Relaxed structures from a DFT study of Sn on Ge's site at the 90° Shockley partial in Ge (Fd-3m)

They can include metastable forms and reference structures, such as a clean host or a free molecule. Learned potentials proposed many of the starting structures, and made any amorphous part.

The defect in the dipole's cell (Ge575Sn, charge +2), relaxed in r2SCAN:
576
Lattice="19.6666 -19.7399 -0.006 21.9507 19.7399 -0.0039 0 0 16.0607" pbc="T T T"
Ge 17.184 -13.554 0.049
Ge 24.103 -13.558 0.04
Ge 19.496 -12.736 0.038
Ge 26.372 -12.691 0.028
Ge 12.455 -10.279 0.036
Ge 14.793 -9.447 -0.001
Ge 32.078 6.056 0.045
Ge 29.756 10.295 0.033
Ge 15.838 12.7 0.029
Ge 22.717 12.751 0.041
Ge 18.107 13.568 0.042
Ge 21.937 -16.853 0.105
Ge 17.302 -16.018 0.091
Ge 7.803 -6.941 0.059
Ge 10.134 -6.039 0.052
Ge 10.122 -3.518 0.074
Ge 33.171 -3.026 0.105
Ge 5.281 -2.868 0.12
Ge 36.949 2.881 0.102
Ge 9.04 3.027 0.119
Ge 32.089 3.535 0.07
Ge 4.543 3.726 0.105
Ge 34.411 6.957 0.051
Ge 25.029 13.57 0.051
Ge 18.003 16.025 0.101
Ge 24.923 16.034 0.099
Ge 20.276 16.865 0.108
Ge 39.626 -0.411 0.2
Ge 2.587 0.423 0.208
Ge 4.941 -0.407 0.274
Ge 37.272 0.419 0.267
Ge 32.724 -0.648 0.541
Ge 9.486 0.65 0.551
Ge 30.341 -0.701 1.457
Ge 11.862 0.665 1.491
Ge 25.754 0.424 1.748
Ge 29.9 -3.072 1.836
Ge 16.445 -0.415 1.759
Ge 23.395 -0.401 1.813
Ge 18.804 0.413 1.818
Ge 28.421 3.681 1.797
Ge 29.776 -10.226 1.931
Ge 32.089 -7.094 1.925
Ge 18.332 -6.985 1.95
Ge 25.224 -6.99 1.934
Ge 20.66 -6.162 1.936
Ge 27.525 -6.191 1.907
Ge 27.581 -3.752 1.866
Ge 20.773 -3.696 1.893
Ge 13.729 -3.629 1.898
Ge 16.13 -2.864 1.889
Ge 23.104 -2.857 1.879
Ge 19.099 2.867 1.884
Ge 26.049 2.88 1.866
Ge 12.308 3.046 1.862
Ge 21.43 3.709 1.892
Ge 14.62 3.751 1.872
Ge 14.681 6.192 1.916
Ge 21.547 6.174 1.939
Ge 28.536 6.151 1.936
Ge 16.981 6.996 1.937
Ge 23.875 7 1.946
Ge 10.122 7.099 1.935
Ge 12.435 10.231 1.937
Ge 22.954 -12.734 2.041
Ge 15.97 -10.266 2.011
Ge 22.913 -10.275 1.992
Ge 18.298 -9.452 1.994
Ge 11.29 -9.418 2.045
Ge 25.205 -9.437 1.977
Ge 11.304 -6.91 2.046
Ge 34.361 -6.248 2.037
Ge 13.662 -6.114 1.958
Ge 7.849 6.256 2.047
Ge 30.908 6.923 2.041
Ge 17.004 9.444 1.981
Ge 30.922 9.433 2.043
Ge 23.913 9.468 1.996
Ge 19.295 10.285 1.993
Ge 26.241 10.286 2.009
Ge 19.257 12.745 2.044
Ge 18.481 -16.846 2.112
Ge 20.774 -16.019 2.104
Ge 13.674 -13.579 2.068
Ge 20.659 -13.559 2.053
Ge 15.998 -12.741 2.051
Ge 6.592 -6.143 2.072
Ge 34.298 -3.815 2.103
Ge 6.511 -3.668 2.113
Ge 36.522 -2.885 2.113
Ge 8.83 -2.768 2.122
Ge 33.421 2.785 2.101
Ge 5.689 2.896 2.124
Ge 35.73 3.684 2.091
Ge 7.912 3.824 2.114
Ge 26.217 12.76 2.053
Ge 21.552 13.572 2.055
Ge 21.44 16.032 2.107
Ge 23.735 16.859 2.115
Ge 1.472 -0.415 2.209
Ge 40.742 0.428 2.2
Ge 36.158 -0.432 2.299
Ge 6.052 0.443 2.305
Ge 8.431 -0.326 2.489
Ge 33.777 0.338 2.478
Ge 29.257 0.193 3.544
Ge 12.927 -0.314 3.572
Ge 26.855 -0.444 3.731
Ge 15.324 0.423 3.742
Ge 19.926 -0.415 3.832
Ge 22.278 0.429 3.829
Ge 28.629 -9.445 3.941
Ge 21.798 -6.987 3.95
Ge 28.63 -7.025 3.921
Ge 30.948 -6.326 3.92
Ge 24.107 -6.155 3.936
Ge 30.95 -3.925 3.884
Ge 17.282 -3.694 3.903
Ge 24.207 -3.697 3.892
Ge 19.64 -2.872 3.897
Ge 26.52 -2.882 3.867
Ge 12.559 -2.763 3.898
Sn 29.678 2.77 3.9
Ge 15.67 2.869 3.872
Ge 22.568 2.886 3.897
Ge 17.986 3.694 3.893
Ge 24.926 3.713 3.897
Ge 11.259 3.93 3.894
Ge 18.096 6.156 3.94
Ge 11.263 6.331 3.931
Ge 13.579 7.031 3.928
Ge 20.405 6.994 3.95
Ge 13.581 9.451 3.947
Ge 26.372 -12.69 4.043
Ge 19.458 -10.272 4.008
Ge 26.337 -10.255 3.99
Ge 14.801 -9.437 4.014
Ge 21.769 -9.45 3.994
Ge 14.827 -6.956 3.971
Ge 17.178 -6.161 3.952
Ge 25.031 6.18 3.951
Ge 27.384 6.977 3.966
Ge 20.44 9.459 3.997
Ge 27.418 9.462 4.012
Ge 15.872 10.263 3.993
Ge 22.751 10.285 4.008
Ge 29.756 10.294 4.049
Ge 15.839 12.699 4.045
Ge 21.937 -16.853 4.12
Ge 17.294 -16.019 4.112
Ge 17.182 -13.555 4.066
Ge 24.103 -13.557 4.056
Ge 19.494 -12.737 4.054
Ge 12.465 -10.264 4.051
Ge 7.803 -6.942 4.074
Ge 10.134 -6.04 4.067
Ge 10.122 -3.518 4.09
Ge 33.167 -3.014 4.12
Ge 5.282 -2.868 4.135
Ge 36.938 2.881 4.126
Ge 9.04 3.027 4.133
Ge 32.226 3.576 4.097
Ge 4.543 3.727 4.12
Ge 32.106 6.08 4.065
Ge 34.427 6.98 4.067
Ge 22.717 12.75 4.056
Ge 18.107 13.568 4.057
Ge 25.029 13.57 4.066
Ge 18.003 16.025 4.116
Ge 24.923 16.034 4.114
Ge 20.276 16.865 4.123
Ge 39.626 -0.41 4.214
Ge 2.587 0.423 4.223
Ge 4.941 -0.408 4.289
Ge 37.272 0.419 4.282
Ge 32.718 -0.635 4.558
Ge 9.486 0.65 4.566
Ge 30.342 -0.687 5.505
Ge 11.862 0.665 5.506
Ge 16.445 -0.415 5.774
Ge 23.399 -0.401 5.831
Ge 18.804 0.413 5.833
Ge 25.759 0.424 5.768
Ge 29.776 -10.226 5.947
Ge 32.088 -7.093 5.94
Ge 27.527 -6.187 5.925
Ge 20.773 -3.696 5.91
Ge 27.586 -3.747 5.884
Ge 13.729 -3.629 5.914
Ge 29.905 -3.06 5.88
Ge 16.13 -2.864 5.904
Ge 23.104 -2.857 5.896
Ge 19.099 2.867 5.898
Ge 26.048 2.881 5.92
Ge 12.308 3.046 5.876
Ge 21.43 3.709 5.906
Ge 14.62 3.751 5.887
Ge 14.682 6.192 5.931
Ge 10.122 7.099 5.95
Ge 15.971 -10.265 6.027
Ge 22.913 -10.274 6.007
Ge 18.299 -9.452 6.011
Ge 25.206 -9.436 5.993
Ge 18.332 -6.984 5.966
Ge 25.226 -6.988 5.95
Ge 20.661 -6.161 5.952
Ge 13.662 -6.114 5.974
Ge 28.42 3.69 6.006
Ge 21.547 6.174 5.954
Ge 28.537 6.157 5.99
Ge 16.981 6.996 5.951
Ge 23.875 7 5.964
Ge 17.004 9.444 5.996
Ge 23.913 9.468 6.012
Ge 12.435 10.233 5.952
Ge 19.296 10.285 6.008
Ge 26.242 10.285 6.024
Ge 18.481 -16.845 6.129
Ge 20.775 -16.019 6.119
Ge 13.676 -13.576 6.086
Ge 20.659 -13.559 6.069
Ge 15.999 -12.739 6.068
Ge 22.954 -12.733 6.057
Ge 11.291 -9.417 6.06
Ge 11.304 -6.909 6.063
Ge 34.36 -6.246 6.05
Ge 6.592 -6.143 6.087
Ge 34.296 -3.812 6.115
Ge 6.511 -3.668 6.128
Ge 36.522 -2.886 6.128
Ge 8.83 -2.768 6.137
Ge 5.689 2.896 6.139
Ge 35.733 3.689 6.134
Ge 7.912 3.824 6.129
Ge 7.849 6.256 6.063
Ge 30.909 6.926 6.059
Ge 30.922 9.436 6.058
Ge 19.257 12.745 6.059
Ge 26.218 12.759 6.067
Ge 21.552 13.572 6.069
Ge 21.44 16.033 6.122
Ge 23.735 16.859 6.13
Ge 1.472 -0.415 6.224
Ge 40.742 0.428 6.216
Ge 33.428 2.789 6.155
Ge 36.162 -0.432 6.314
Ge 6.052 0.443 6.32
Ge 8.431 -0.326 6.504
Ge 33.784 0.336 6.493
Ge 12.927 -0.314 7.587
Ge 29.273 0.325 7.576
Ge 19.924 -0.417 7.848
Ge 26.877 -0.414 7.752
Ge 15.324 0.422 7.757
Ge 22.275 0.427 7.845
Ge 28.63 -7.027 7.937
Ge 30.949 -6.334 7.94
Ge 30.954 -3.935 7.91
Ge 17.28 -3.697 7.918
Ge 24.219 -3.684 7.907
Ge 19.638 -2.874 7.913
Ge 26.536 -2.862 7.882
Ge 12.559 -2.763 7.913
Ge 29.644 2.776 7.935
Ge 15.67 2.869 7.887
Ge 22.552 2.886 7.919
Ge 17.986 3.694 7.908
Ge 24.902 3.712 7.926
Ge 11.259 3.93 7.908
Ge 11.263 6.331 7.946
Ge 13.579 7.032 7.942
Ge 19.46 -10.27 8.024
Ge 26.337 -10.255 8.006
Ge 14.793 -9.446 8.03
Ge 21.771 -9.446 8.01
Ge 28.629 -9.446 7.957
Ge 14.823 -6.962 7.986
Ge 21.803 -6.982 7.965
Ge 17.175 -6.165 7.968
Ge 24.113 -6.146 7.952
Ge 18.095 6.156 7.955
Ge 25.03 6.182 7.969
Ge 20.404 6.994 7.965
Ge 27.378 7 7.995
Ge 13.581 9.452 7.962
Ge 20.44 9.459 8.012
Ge 27.413 9.478 8.036
Ge 15.872 10.264 8.007
Ge 22.75 10.285 8.023
Ge 21.937 -16.853 8.136
Ge 17.303 -16.016 8.132
Ge 17.185 -13.553 8.082
Ge 24.103 -13.557 8.071
Ge 19.497 -12.735 8.07
Ge 26.372 -12.691 8.058
Ge 12.455 -10.278 8.067
Ge 7.803 -6.94 8.089
Ge 10.134 -6.039 8.083
Ge 10.122 -3.518 8.105
Ge 33.169 -3.018 8.136
Ge 5.282 -2.868 8.15
Ge 9.04 3.028 8.148
Ge 32.091 3.536 8.099
Ge 4.543 3.727 8.136
Ge 32.079 6.057 8.08
Ge 34.411 6.959 8.083
Ge 29.756 10.297 8.065
Ge 15.838 12.701 8.059
Ge 22.717 12.751 8.071
Ge 18.107 13.568 8.072
Ge 25.029 13.57 8.081
Ge 18.003 16.025 8.131
Ge 24.923 16.033 8.129
Ge 20.276 16.865 8.138
Ge 39.627 -0.411 8.231
Ge 2.587 0.423 8.238
Ge 36.95 2.882 8.15
Ge 4.941 -0.407 8.304
Ge 37.274 0.419 8.298
Ge 32.723 -0.639 8.569
Ge 9.486 0.65 8.581
Ge 30.343 -0.656 9.506
Ge 11.862 0.665 9.521
Ge 16.444 -0.415 9.789
Ge 23.398 -0.401 9.847
Ge 18.802 0.412 9.849
Ge 25.757 0.426 9.784
Ge 27.528 -6.184 9.94
Ge 20.774 -3.696 9.925
Ge 27.588 -3.743 9.899
Ge 13.728 -3.63 9.929
Ge 29.901 -3.038 9.883
Ge 16.129 -2.865 9.919
Ge 23.105 -2.856 9.911
Ge 19.093 2.867 9.916
Ge 26.072 2.877 9.917
Ge 12.307 3.045 9.891
Ge 28.476 3.643 9.937
Ge 21.421 3.71 9.927
Ge 14.619 3.751 9.901
Ge 14.681 6.19 9.945
Ge 15.968 -10.269 10.042
Ge 22.915 -10.273 10.023
Ge 29.776 -10.227 9.962
Ge 18.297 -9.453 10.026
Ge 25.207 -9.434 10.008
Ge 32.09 -7.097 9.958
Ge 18.331 -6.986 9.981
Ge 25.227 -6.986 9.965
Ge 20.66 -6.162 9.967
Ge 13.661 -6.115 9.989
Ge 28.546 6.131 9.987
Ge 21.545 6.175 9.971
Ge 16.981 6.996 9.966
Ge 23.873 7.002 9.98
Ge 10.122 7.099 9.965
Ge 17.004 9.444 10.01
Ge 23.912 9.47 10.028
Ge 12.436 10.23 9.969
Ge 19.295 10.285 10.023
Ge 26.238 10.293 10.045
Ge 18.485 -16.845 10.147
Ge 20.778 -16.018 10.137
Ge 13.669 -13.583 10.1
Ge 20.66 -13.558 10.084
Ge 15.994 -12.743 10.083
Ge 22.955 -12.732 10.072
Ge 11.289 -9.42 10.076
Ge 11.304 -6.911 10.078
Ge 34.361 -6.247 10.066
Ge 6.592 -6.142 10.102
Ge 34.298 -3.813 10.132
Ge 6.511 -3.667 10.143
Ge 36.522 -2.885 10.143
Ge 33.382 2.779 10.146
Ge 35.703 3.681 10.134
Ge 7.913 3.824 10.144
Ge 7.85 6.256 10.078
Ge 30.905 6.926 10.073
Ge 30.921 9.435 10.073
Ge 19.257 12.745 10.073
Ge 26.216 12.765 10.085
Ge 21.551 13.572 10.084
Ge 21.44 16.033 10.137
Ge 23.734 16.86 10.144
Ge 8.83 -2.767 10.152
Ge 1.472 -0.414 10.24
Ge 40.743 0.428 10.231
Ge 5.69 2.896 10.153
Ge 36.16 -0.431 10.329
Ge 6.052 0.443 10.335
Ge 8.431 -0.326 10.519
Ge 33.778 0.335 10.508
Ge 12.926 -0.314 11.602
Ge 29.28 0.323 11.593
Ge 26.88 -0.412 11.764
Ge 15.322 0.422 11.772
Ge 30.95 -3.922 11.915
Ge 17.28 -3.697 11.933
Ge 24.219 -3.683 11.923
Ge 19.638 -2.874 11.927
Ge 26.537 -2.86 11.897
Ge 12.558 -2.763 11.928
Ge 19.924 -0.417 11.862
Ge 22.275 0.428 11.86
Ge 29.649 2.773 11.922
Ge 15.665 2.869 11.902
Ge 22.562 2.885 11.927
Ge 17.979 3.695 11.923
Ge 24.921 3.71 11.928
Ge 11.259 3.929 11.924
Ge 19.459 -10.271 12.039
Ge 26.338 -10.254 12.021
Ge 14.792 -9.448 12.045
Ge 21.771 -9.446 12.024
Ge 28.63 -9.445 11.971
Ge 14.822 -6.963 12.001
Ge 21.803 -6.982 11.98
Ge 28.631 -7.025 11.951
Ge 30.947 -6.325 11.95
Ge 17.174 -6.165 11.983
Ge 24.113 -6.146 11.967
Ge 18.093 6.157 11.971
Ge 25.032 6.179 11.982
Ge 11.263 6.33 11.961
Ge 13.58 7.028 11.957
Ge 20.402 6.996 11.98
Ge 27.384 6.98 11.997
Ge 13.583 9.446 11.976
Ge 20.438 9.46 12.027
Ge 27.416 9.466 12.043
Ge 15.873 10.262 12.022
Ge 22.748 10.287 12.038
Ge 17.29 -16.019 12.142
Ge 17.182 -13.556 12.096
Ge 24.104 -13.557 12.086
Ge 19.495 -12.736 12.085
Ge 26.373 -12.69 12.073
Ge 12.454 -10.28 12.082
Ge 7.802 -6.941 12.104
Ge 10.133 -6.04 12.098
Ge 10.121 -3.519 12.12
Ge 32.089 3.531 12.114
Ge 32.077 6.053 12.093
Ge 34.408 6.956 12.097
Ge 29.755 10.295 12.079
Ge 15.84 12.699 12.074
Ge 22.716 12.752 12.087
Ge 18.108 13.568 12.087
Ge 25.027 13.576 12.096
Ge 18.003 16.025 12.146
Ge 24.922 16.037 12.144
Ge 21.941 -16.853 12.151
Ge 33.169 -3.019 12.152
Ge 5.282 -2.867 12.165
Ge 39.625 -0.41 12.245
Ge 36.931 2.88 12.156
Ge 9.04 3.027 12.163
Ge 4.546 3.727 12.151
Ge 20.276 16.866 12.153
Ge 4.942 -0.407 12.32
Ge 2.588 0.423 12.253
Ge 37.271 0.419 12.313
Ge 32.723 -0.64 12.586
Ge 9.486 0.65 12.597
Ge 30.344 -0.658 13.525
Ge 11.862 0.665 13.537
Ge 16.443 -0.415 13.804
Ge 25.757 0.426 13.796
Ge 20.773 -3.696 13.939
Ge 27.588 -3.744 13.913
Ge 13.728 -3.63 13.944
Ge 29.902 -3.04 13.898
Ge 16.129 -2.865 13.934
Ge 23.105 -2.856 13.925
Ge 23.398 -0.401 13.861
Ge 18.801 0.412 13.863
Ge 19.093 2.867 13.926
Ge 26.072 2.876 13.929
Ge 12.307 3.045 13.908
Ge 28.477 3.643 13.921
Ge 21.421 3.71 13.932
Ge 14.619 3.751 13.919
Ge 22.914 -10.273 14.037
Ge 29.776 -10.228 13.976
Ge 18.297 -9.454 14.04
Ge 25.206 -9.434 14.023
Ge 32.092 -7.1 13.965
Ge 18.331 -6.986 13.995
Ge 25.227 -6.986 13.98
Ge 20.66 -6.162 13.982
Ge 27.528 -6.185 13.954
Ge 13.661 -6.115 14.004
Ge 28.545 6.13 13.999
Ge 14.681 6.191 13.963
Ge 21.545 6.175 13.983
Ge 16.98 6.996 13.982
Ge 23.873 7.002 13.991
Ge 10.122 7.098 13.98
Ge 17.004 9.444 14.027
Ge 23.912 9.47 14.04
Ge 12.437 10.227 13.979
Ge 19.295 10.285 14.039
Ge 26.238 10.294 14.05
Ge 20.777 -16.019 14.147
Ge 13.669 -13.584 14.114
Ge 20.66 -13.559 14.098
Ge 15.994 -12.744 14.097
Ge 22.955 -12.732 14.087
Ge 15.968 -10.269 14.057
Ge 11.289 -9.42 14.09
Ge 11.304 -6.911 14.092
Ge 34.362 -6.25 14.08
Ge 6.592 -6.143 14.117
Ge 34.299 -3.817 14.145
Ge 35.702 3.68 14.149
Ge 7.85 6.255 14.093
Ge 30.905 6.926 14.086
Ge 30.92 9.435 14.087
Ge 19.257 12.745 14.089
Ge 26.216 12.765 14.095
Ge 21.551 13.572 14.1
Ge 18.485 -16.845 14.155
Ge 6.511 -3.668 14.159
Ge 36.522 -2.886 14.158
Ge 8.83 -2.767 14.167
Ge 40.742 0.428 14.246
Ge 33.381 2.778 14.164
Ge 5.69 2.896 14.17
Ge 7.913 3.824 14.16
Ge 21.44 16.033 14.152
Ge 23.734 16.86 14.161
Ge 1.472 -0.414 14.255
Ge 36.159 -0.432 14.345
Ge 6.053 0.443 14.35
Ge 8.431 -0.326 14.534
Ge 33.777 0.334 14.525
Ge 12.927 -0.314 15.618
Ge 29.276 0.321 15.608
Ge 26.877 -0.415 15.778
Ge 15.324 0.422 15.788
Ge 30.957 -3.942 15.92
Ge 17.279 -3.697 15.948
Ge 24.217 -3.684 15.937
Ge 19.637 -2.874 15.942
Ge 26.535 -2.862 15.911
Ge 12.559 -2.763 15.943
Ge 19.923 -0.417 15.876
Ge 22.273 0.428 15.873
Ge 29.645 2.777 15.91
Ge 15.67 2.869 15.918
Ge 22.552 2.886 15.935
Ge 17.986 3.694 15.939
Ge 24.903 3.712 15.93
Ge 11.259 3.93 15.94
Ge 26.337 -10.256 16.035
Ge 21.771 -9.446 16.039
Ge 28.629 -9.447 15.986
Ge 14.823 -6.962 16.016
Ge 21.802 -6.982 15.995
Ge 28.63 -7.028 15.965
Ge 30.951 -6.34 15.959
Ge 17.175 -6.165 15.997
Ge 24.112 -6.147 15.981
Ge 18.095 6.156 15.986
Ge 25.03 6.181 15.994
Ge 11.263 6.331 15.977
Ge 13.579 7.032 15.973
Ge 20.404 6.995 15.995
Ge 27.378 6.999 16
Ge 13.581 9.451 15.993
Ge 20.439 9.459 16.042
Ge 15.872 10.263 16.038
Ge 19.46 -10.271 16.053
Ge 27.413 9.478 16.051
Ge 22.75 10.285 16.053
